Relaxed structures from a DFT study of the Σ75 (7-51)[11-2] symmetric tilt grain boundary in rock-salt MgO

They can include metastable forms and reference structures, such as a clean host or a free molecule. Learned potentials proposed many of the starting structures, and made any amorphous part.

One form of the boundary (62 Mg and 62 O atoms), relaxed in r2SCAN:
124
Lattice="5.1485 0 0 -2.5743 7.4313 0 -0.993 2.0606 31.0048" pbc="T T T"
O 2.574 0 0
Mg 0.855 1.193 0.227
O 4.287 2.382 0.465
Mg 2.574 3.569 0.717
O 0.862 4.752 0.995
Mg -0.854 5.941 1.234
O 2.576 7.131 1.46
Mg 3.43 0.895 1.68
O 1.708 2.088 1.909
Mg -0.005 3.27 2.19
O 3.439 4.458 2.455
Mg 1.729 5.638 2.708
O 0.008 6.83 2.918
Mg 0.846 0.599 3.134
O 4.27 1.803 3.348
Mg 2.559 2.981 3.584
O 0.875 4.154 3.952
Mg -0.827 5.352 4.197
O 2.607 6.525 4.392
Mg 0.868 7.713 4.562
O 1.677 1.525 4.752
Mg -0.042 2.677 5.127
O 3.485 3.901 5.473
Mg 1.791 5.085 5.743
O 0.054 6.238 5.868
O 4.245 1.205 6.115
Mg -1.728 7.514 6.052
Mg 2.51 2.365 6.306
O 1.072 3.744 7.159
Mg -0.682 4.909 7.263
O 2.671 6.057 7.443
Mg 0.953 7.299 7.442
O 1.843 0.954 7.52
Mg 2.646 2.015 8.847
Mg -1.719 7.293 8.912
O 4.27 0.943 8.968
Mg 1.781 4.894 8.994
O 0.023 5.98 9.01
O 3.356 3.62 9.579
Mg -0.099 2.363 10.049
O 1.648 1.23 10.297
Mg 0.853 7.363 10.447
O 2.567 6.228 10.577
Mg -0.89 5.059 10.731
O 0.774 3.85 11.069
Mg 2.479 2.71 11.46
O 4.211 1.498 11.694
Mg -1.77 7.708 11.883
O -0.044 6.513 12.069
Mg 1.668 5.325 12.276
O 3.361 4.157 12.577
Mg -0.083 2.976 12.861
O 1.642 1.785 13.113
Mg 0.795 8.018 13.33
O 2.515 6.819 13.539
Mg -0.919 5.629 13.77
O 0.791 4.448 14.035
Mg 2.502 3.267 14.314
O 4.219 2.078 14.557
Mg -1.784 8.314 14.777
O -0.064 7.118 14.997
Mg 1.653 5.93 15.238
O -1.784 4.746 15.502
Mg -0.072 3.562 15.767
O 1.645 2.374 16.008
Mg 3.365 1.178 16.228
O -2.638 7.414 16.448
Mg -0.921 6.225 16.691
O 0.79 5.044 16.97
Mg 2.5 3.863 17.234
O -0.934 2.673 17.466
Mg 0.786 1.474 17.675
O -0.061 7.707 17.892
Mg 1.664 6.516 18.144
O -1.78 5.335 18.428
Mg -0.086 4.167 18.729
O 1.626 2.979 18.936
Mg 3.351 1.784 19.121
O -2.629 7.994 19.31
Mg -0.898 6.781 19.545
O 0.808 5.642 19.936
Mg 2.471 4.433 20.274
O -0.986 3.263 20.428
Mg 0.728 2.129 20.558
O -0.066 8.262 20.707
Mg 1.681 7.129 20.956
O -1.774 5.872 21.426
O 1.558 3.512 21.995
Mg -0.2 4.598 22.01
O -2.688 8.549 22.037
Mg 3.301 2.199 22.093
Mg -1.065 7.477 22.158
O -0.261 8.538 23.485
Mg 0.628 2.193 23.563
O -1.09 3.435 23.562
Mg 2.264 4.583 23.742
O 0.509 5.748 23.845
Mg -0.929 7.127 24.698
O -2.663 8.287 24.89
Mg 3.31 1.978 24.953
O 1.527 3.254 25.137
Mg -0.209 4.407 25.262
O -1.904 5.591 25.532
Mg 1.623 6.815 25.878
O -0.095 7.967 26.252
Mg 0.713 1.779 26.443
O -1.026 2.967 26.613
Mg 2.408 4.14 26.808
O 0.706 5.338 27.053
Mg -0.978 6.511 27.421
O -2.689 7.688 27.657
Mg 0.735 8.893 27.87
O 1.573 2.662 28.087
Mg -0.147 3.853 28.296
O -1.857 5.034 28.55
Mg 1.586 6.222 28.814
O -0.127 7.404 29.096
Mg -1.849 8.597 29.324
O -0.995 2.361 29.544
Mg 2.435 3.551 29.771
O 0.719 4.74 30.01
Mg -0.992 5.923 30.288
O -2.705 7.11 30.539
Mg 0.726 8.299 30.778

One form of the boundary (62 Mg and 62 O atoms), relaxed in r2SCAN:
124
Lattice="5.1485 0 0 -2.5743 7.4313 0 -0.8706 2.0679 31.0238" pbc="T T T"
O 1.287 3.716 0
Mg -0.428 4.9 0.254
O 3.005 6.091 0.504
Mg 1.288 7.282 0.73
O 2.144 1.041 0.959
Mg 0.426 2.235 1.194
O 3.859 3.422 1.443
Mg 2.148 4.601 1.718
O 0.433 5.791 1.969
Mg -1.284 6.982 2.196
O 4.718 0.742 2.409
Mg 2.996 1.944 2.642
O 1.28 3.131 2.899
Mg -0.431 4.304 3.167
O 3.018 5.487 3.454
Mg 1.299 6.677 3.662
O 2.146 0.441 3.866
Mg 0.407 1.657 4.062
O 3.845 2.854 4.304
Mg 2.155 3.996 4.681
O 0.466 5.207 4.965
Mg -1.247 6.389 5.148
O 2.151 7.538 5.289
Mg 2.963 1.404 5.488
O 1.238 2.531 5.753
Mg -0.378 3.746 6.142
O 3.124 4.982 6.587
Mg 1.371 6.067 6.685
Mg 0.371 1.094 6.769
O -0.405 7.399 6.801
O 3.843 2.275 7.004
Mg 3.198 0.92 8.241
Mg 2.749 3.681 8.238
O 0.582 4.865 8.237
Mg -1.144 6.099 8.239
O 2.277 7.279 8.24
O 3.839 2.272 9.481
Mg 0.368 1.092 9.713
O -0.407 7.397 9.679
Mg 1.369 6.063 9.793
O 3.122 4.979 9.892
Mg -0.384 3.742 10.346
O 1.233 2.528 10.735
Mg 2.959 1.4 10.995
O 2.148 7.533 11.191
Mg -1.251 6.384 11.331
O 0.462 5.202 11.516
Mg 2.149 3.993 11.805
O 3.839 2.851 12.184
Mg 0.403 1.652 12.421
O -0.433 7.867 12.613
Mg 1.295 6.671 12.815
O 3.013 5.48 13.026
Mg -0.437 4.301 13.323
O 1.273 3.128 13.593
Mg 2.991 1.939 13.843
O 2.139 8.167 14.066
Mg -1.289 6.974 14.277
O 0.429 5.783 14.511
Mg 2.141 4.598 14.772
O 3.852 3.42 15.059
Mg 0.419 2.229 15.291
O 2.139 1.034 15.512
Mg 1.284 7.27 15.733
O -2.148 6.079 15.965
Mg -0.437 4.901 16.251
O 1.275 3.716 16.513
Mg 2.992 2.526 16.747
O -0.435 1.332 16.958
Mg -1.287 7.56 17.181
O 0.43 6.371 17.431
Mg 2.14 5.198 17.701
O -1.31 4.019 17.998
Mg 0.409 2.828 18.209
O 2.137 1.632 18.411
Mg 1.301 7.848 18.602
O -2.136 6.648 18.839
Mg -0.446 5.506 19.219
O 1.241 4.297 19.508
Mg 2.954 3.115 19.693
O -0.444 1.966 19.833
Mg -1.256 8.1 20.029
O 0.471 6.972 20.289
Mg 2.088 5.757 20.678
O -1.419 4.52 21.132
Mg 0.334 3.436 21.231
O 2.111 2.102 21.345
Mg 1.335 8.407 21.311
O -2.135 7.227 21.543
O -0.573 2.22 22.784
Mg 2.848 3.4 22.785
O 1.121 4.634 22.787
Mg -1.045 5.818 22.786
Mg -1.495 8.579 22.783
O -2.139 7.224 24.019
O 2.109 2.1 24.223
Mg 0.332 3.432 24.338
Mg 1.333 8.405 24.254
O -1.42 4.518 24.437
Mg 2.082 5.753 24.881
O 0.466 6.968 25.271
Mg -1.259 8.096 25.536
O -0.448 1.961 25.735
Mg 2.951 3.11 25.876
O 1.238 4.293 26.058
Mg -0.451 5.503 26.343
O -2.141 6.645 26.72
Mg 1.296 7.843 26.962
O -0.442 9.058 27.158
Mg 0.404 2.822 27.362
O -1.314 4.013 27.57
Mg 2.134 5.195 27.857
O 0.424 6.368 28.125
Mg -1.293 7.555 28.381
O -3.015 8.758 28.615
Mg 2.988 2.517 28.828
O 1.271 3.708 29.055
Mg -0.444 4.898 29.306
O -2.156 6.077 29.581
Mg 1.278 7.264 29.83
O -0.44 8.458 30.065
Mg 0.416 2.217 30.294
O -1.301 3.408 30.52
Mg 2.132 4.599 30.77

One form of the boundary (122 Mg and 122 O atoms), relaxed in r2SCAN:
244
Lattice="10.2971 0 0 -2.5743 7.4313 0 -0.004 0.119 30.5768" pbc="T T T"
O -1.287 3.716 0
O 3.861 3.716 0
Mg 7.3 4.901 0.229
Mg 2.148 4.903 0.268
O 0.433 6.095 0.518
O 5.581 6.088 0.488
Mg -1.286 7.283 0.742
Mg 3.863 7.278 0.73
O 4.716 1.038 0.961
O 9.87 1.037 0.959
Mg 3 2.237 1.208
Mg 8.151 2.231 1.18
O 6.428 3.423 1.41
O 1.284 3.422 1.485
Mg -0.428 4.604 1.729
Mg 4.714 4.605 1.704
O 3.01 5.794 1.977
O 8.163 5.794 1.955
Mg 1.301 6.982 2.22
Mg 6.443 6.971 2.191
O 2.142 0.749 2.447
O 7.296 0.732 2.404
Mg 5.56 1.932 2.627
Mg 0.408 1.952 2.65
O 3.836 3.137 2.874
O 9 3.13 2.851
Mg 7.3 4.314 3.078
Mg 2.141 4.319 3.189
O 5.599 5.48 3.45
O 0.453 5.508 3.483
Mg -1.259 6.674 3.693
Mg 3.898 6.684 3.71
O 9.89 0.415 3.842
O 4.741 0.438 3.893
Mg 8.153 1.626 4.033
Mg 2.991 1.645 4.097
O 6.39 2.858 4.229
O 1.281 2.864 4.459
Mg 4.67 3.997 4.617
Mg -0.382 4.067 4.785
O 3.073 5.234 4.98
O 8.201 5.249 4.961
Mg 1.364 6.413 5.224
Mg 6.479 6.402 5.228
O 7.36 0.136 5.34
O 2.156 0.212 5.414
Mg 0.348 1.338 5.414
Mg 5.596 1.394 5.525
O 3.774 2.548 5.645
O 8.995 2.529 5.579
Mg 7.247 3.705 5.751
Mg 2.257 3.843 6.133
O 0.571 5.003 6.549
O 5.835 5.094 6.694
Mg -1.166 6.214 6.829
O 10.009 0.058 6.875
Mg 3.229 1.122 6.936
Mg 8.245 1.195 6.892
O 6.595 2.311 6.938
Mg 4.018 6.204 6.896
O 2.263 7.359 6.865
Mg 7.43 3.416 8.223
Mg 5.618 1.246 8.338
O 3.919 2.265 8.276
O 9.058 2.321 8.319
Mg 0.4 1.157 8.448
O -0.394 7.426 8.359
O 4.812 7.417 8.421
Mg 1.415 6.214 8.484
Mg 6.494 6.225 8.484
O 3.092 5.112 8.721
O 8.232 5.073 8.757
Mg 4.567 3.792 9.186
Mg -0.371 3.756 9.276
O 1.246 2.567 9.552
Mg 2.992 1.439 9.737
O 6.447 2.632 9.656
Mg 8.185 1.359 9.826
O 4.765 0.199 9.94
O 9.895 0.16 9.966
Mg -1.246 6.446 10.095
Mg 3.891 6.463 10.073
O 0.458 5.278 10.284
O 5.597 5.254 10.31
Mg 2.144 4.082 10.564
Mg 7.25 4.083 10.811
O 3.834 2.925 10.972
O 8.996 2.92 11.001
Mg 0.44 1.7 11.217
Mg 5.553 1.699 11.199
O 2.159 0.486 11.389
O 7.311 0.489 11.421
Mg 1.313 6.744 11.581
Mg 6.447 6.727 11.62
O 3.006 5.554 11.834
O 8.163 5.553 11.867
Mg -0.425 4.368 12.147
Mg 4.688 4.373 12.127
O 1.277 3.192 12.385
O 6.418 3.192 12.435
Mg 2.997 2.006 12.623
Mg 8.149 1.992 12.658
O 4.719 0.804 12.863
O 9.872 0.796 12.868
Mg -1.277 7.04 13.084
Mg 3.86 7.039 13.084
O 5.579 5.849 13.325
O 0.432 5.853 13.312
Mg 2.144 4.664 13.561
Mg 7.289 4.667 13.619
O 3.854 3.482 13.843
O 9.005 3.481 13.852
Mg 0.429 2.292 14.081
Mg 5.569 2.292 14.096
O 2.144 1.099 14.317
O 7.292 1.097 14.332
Mg 1.288 7.342 14.548
Mg 6.434 7.34 14.56
O 3.002 6.153 14.786
O 8.151 6.154 14.795
Mg -0.427 4.964 15.035
Mg 4.714 4.96 15.043
O 1.287 3.775 15.274
O 6.432 3.775 15.302
Mg 3.005 2.59 15.533
Mg 8.146 2.587 15.542
O -0.432 1.397 15.782
O 4.716 1.398 15.79
Mg 1.285 0.21 16.017
Mg 6.431 0.208 16.029
O 0.427 6.453 16.245
O 5.575 6.451 16.26
Mg 2.15 5.258 16.48
Mg 7.289 5.258 16.496
O -1.287 4.07 16.725
O 3.865 4.068 16.733
Mg 0.43 2.884 16.958
Mg 5.575 2.886 17.016
O 2.14 1.701 17.252
O 7.287 1.698 17.264
Mg 3.859 0.512 17.493
Mg 8.996 0.51 17.493
O 3 6.747 17.714
O -2.153 6.754 17.709
Mg -0.43 5.558 17.919
Mg 4.722 5.544 17.954
O 1.301 4.358 18.142
O 6.442 4.359 18.192
Mg 3.031 3.178 18.45
Mg 8.144 3.182 18.43
O -0.444 1.998 18.71
O 4.713 1.996 18.743
Mg 1.272 0.823 18.957
Mg 6.406 0.807 18.996
O 0.408 7.061 19.156
O 5.56 7.064 19.188
Mg 7.278 5.85 19.359
Mg 2.166 5.851 19.378
O -1.277 4.63 19.576
O 3.884 4.626 19.605
Mg 0.469 3.467 19.765
Mg 5.575 3.468 20.013
O 2.121 2.297 20.267
O 7.261 2.273 20.293
Mg 3.828 1.087 20.504
Mg 8.965 1.104 20.482
O -2.176 7.391 20.61
O 2.954 7.352 20.637
Mg 4.727 6.111 20.839
Mg -0.466 6.192 20.75
O 1.271 4.918 20.921
O 6.473 4.984 21.025
Mg 8.09 3.794 21.301
Mg 3.152 3.758 21.391
O -0.513 2.477 21.82
O 4.626 2.438 21.856
Mg 1.225 1.326 22.092
Mg 6.304 1.337 22.093
Mg 7.319 6.393 22.129
O 2.907 0.133 22.156
O 8.113 0.124 22.218
Mg 2.101 6.305 22.239
O -1.339 5.229 22.258
O 3.8 5.286 22.301
Mg 0.288 4.135 22.353
O 1.124 5.239 23.639
Mg 4.49 6.428 23.641
O 5.455 0.191 23.711
Mg 3.701 1.346 23.68
Mg 8.885 1.336 23.748
Mg -0.527 6.355 23.684
O -2.29 7.492 23.702
O 1.884 2.457 23.883
O 7.148 2.548 24.028
Mg 5.462 3.707 24.444
Mg 0.472 3.845 24.826
O 3.944 5.002 24.932
O -1.276 5.022 24.998
Mg 2.123 6.157 25.052
Mg 7.37 6.212 25.163
O 5.562 7.338 25.163
O 0.358 7.415 25.236
Mg 1.24 1.149 25.349
Mg 6.355 1.137 25.353
O -0.482 2.302 25.616
O 4.646 2.316 25.597
Mg 8.101 3.483 25.792
Mg 3.048 3.553 25.96
O 6.438 4.687 26.117
O 1.329 4.692 26.348
Mg -0.435 5.924 26.544
Mg 4.728 5.905 26.48
O -2.172 7.135 26.735
O 2.978 7.112 26.684
Mg 3.821 0.866 26.867
Mg 8.978 0.876 26.884
O 7.266 2.042 27.093
O 2.119 2.07 27.127
Mg 5.578 3.231 27.387
Mg 0.419 3.236 27.498
O -1.281 4.42 27.726
O 3.883 4.413 27.703
Mg 2.159 5.618 27.95
Mg 7.311 5.598 27.927
O 5.576 6.801 28.13
O 0.422 6.818 28.173
Mg 1.276 0.58 28.385
Mg 6.417 0.568 28.357
O -0.444 1.756 28.621
O 4.709 1.756 28.6
Mg 8.147 2.946 28.848
Mg 3.005 2.945 28.873
O 6.435 4.128 29.091
O 1.291 4.128 29.166
Mg -0.432 5.319 29.397
Mg 4.719 5.313 29.369
O -2.151 6.514 29.617
O 3.003 6.512 29.615
Mg 3.855 0.272 29.847
Mg 9.004 0.267 29.834
O 2.138 1.462 30.089
O 7.286 1.455 30.058
Mg 0.419 2.649 30.348
Mg 5.57 2.647 30.309

One form of the boundary (63 Mg and 63 O atoms), relaxed in r2SCAN:
126
Lattice="5.1485 0 0 -2.5743 7.4313 0 1.7159 2.9769 32.01" pbc="T T T"
Mg 1.287 3.716 0
O -0.435 4.909 0.219
Mg 2.995 6.106 0.459
O 1.286 7.284 0.734
Mg 2.153 1.031 1.007
O 0.442 2.221 1.241
Mg 3.863 3.412 1.448
O 2.135 4.615 1.679
Mg 0.412 5.817 1.887
O -1.293 6.993 2.176
Mg 4.74 0.735 2.499
O 3.03 1.933 2.703
Mg 1.318 3.106 2.911
O -0.449 4.295 3.088
Mg 2.969 5.558 3.341
O 1.264 6.685 3.659
Mg 2.206 0.465 4.036
O 0.501 1.656 4.229
Mg 3.925 2.802 4.362
O 2.117 4.076 4.575
Mg 0.349 5.22 4.613
O -1.313 6.4 5.045
O 3.156 1.456 5.646
Mg 2.296 7.683 5.784
Mg 1.396 2.48 5.894
O -0.364 3.926 5.979
Mg 3.061 4.94 6.059
O 0.409 1.416 7.396
Mg 3.833 2.355 7.396
O 2.258 3.598 7.395
Mg 0.642 4.745 7.394
O 1.967 6.174 7.395
Mg 3.061 4.941 8.73
O -0.364 3.927 8.81
Mg 1.396 2.481 8.898
Mg 2.296 7.684 9.009
O 3.156 1.457 9.148
O -1.313 6.401 9.746
O 2.116 4.077 10.214
Mg 0.349 5.221 10.175
Mg 3.925 2.803 10.43
O 0.501 1.658 10.565
Mg -0.369 7.899 10.758
O 1.263 6.687 11.133
Mg 2.969 5.559 11.446
O -0.449 4.296 11.7
Mg 1.318 3.108 11.881
O 3.03 1.935 12.094
Mg 2.165 8.17 12.297
O -1.292 6.996 12.615
Mg 0.413 5.818 12.897
O 2.136 4.615 13.105
Mg 3.863 3.414 13.345
O 0.44 2.224 13.556
Mg -0.424 8.469 13.798
O 1.287 7.288 14.06
Mg 2.999 6.104 14.318
O -0.432 4.908 14.56
Mg 1.288 3.715 14.789
O 3.005 2.526 15.028
Mg 2.148 8.768 15.268
O -1.287 7.585 15.526
Mg 0.427 6.397 15.769
O 2.145 5.204 16.005
Mg 3.863 4.012 16.241
O 5.577 2.823 16.484
Mg 2.142 1.64 16.742
O 1.285 7.882 16.982
Mg 3.002 6.693 17.221
O 4.722 5.5 17.45
Mg 1.291 4.304 17.692
O 3.003 3.12 17.95
Mg 4.714 1.939 18.212
O 3.85 8.184 18.454
Mg 0.427 6.994 18.665
O 2.154 5.793 18.905
Mg 3.877 4.59 19.113
O 5.582 3.412 19.395
Mg 2.125 2.238 19.713
O 1.26 8.473 19.916
Mg 2.973 7.301 20.129
O 4.739 6.112 20.31
Mg 1.321 4.849 20.564
O 3.027 3.721 20.877
Mg 4.659 2.509 21.252
O 3.789 8.75 21.445
Mg 0.365 7.605 21.58
Mg 3.941 5.187 21.835
O 2.174 6.331 21.796
O 5.603 4.007 22.264
O 1.134 8.951 22.862
Mg 1.994 2.724 23.001
Mg 2.894 7.927 23.112
O 4.654 6.481 23.2
Mg 1.229 5.467 23.28
O 2.323 4.234 24.615
Mg 3.649 5.663 24.616
O 2.032 6.811 24.615
Mg 0.457 8.053 24.614
O 3.881 8.992 24.613
Mg 1.229 5.468 25.951
O 4.654 6.482 26.031
Mg 2.894 7.928 26.116
Mg 1.994 2.725 26.226
O 1.134 8.953 26.364
O 5.603 4.008 26.965
Mg 3.942 5.189 27.397
O 2.174 6.332 27.435
Mg 0.365 7.607 27.648
O 3.789 8.752 27.781
Mg 2.084 9.943 27.974
O 3.027 3.723 28.351
Mg 1.321 4.851 28.669
O 4.739 6.113 28.922
Mg 2.972 7.302 29.099
O 1.26 8.476 29.307
Mg -0.45 9.674 29.511
O 5.583 3.416 29.834
Mg 3.878 4.591 30.123
O 2.155 5.793 30.331
Mg 0.427 6.996 30.562
O 3.849 8.187 30.769
Mg 2.137 9.377 31.003
O 3.004 3.124 31.276
Mg 1.295 4.302 31.551
O 4.725 5.5 31.791
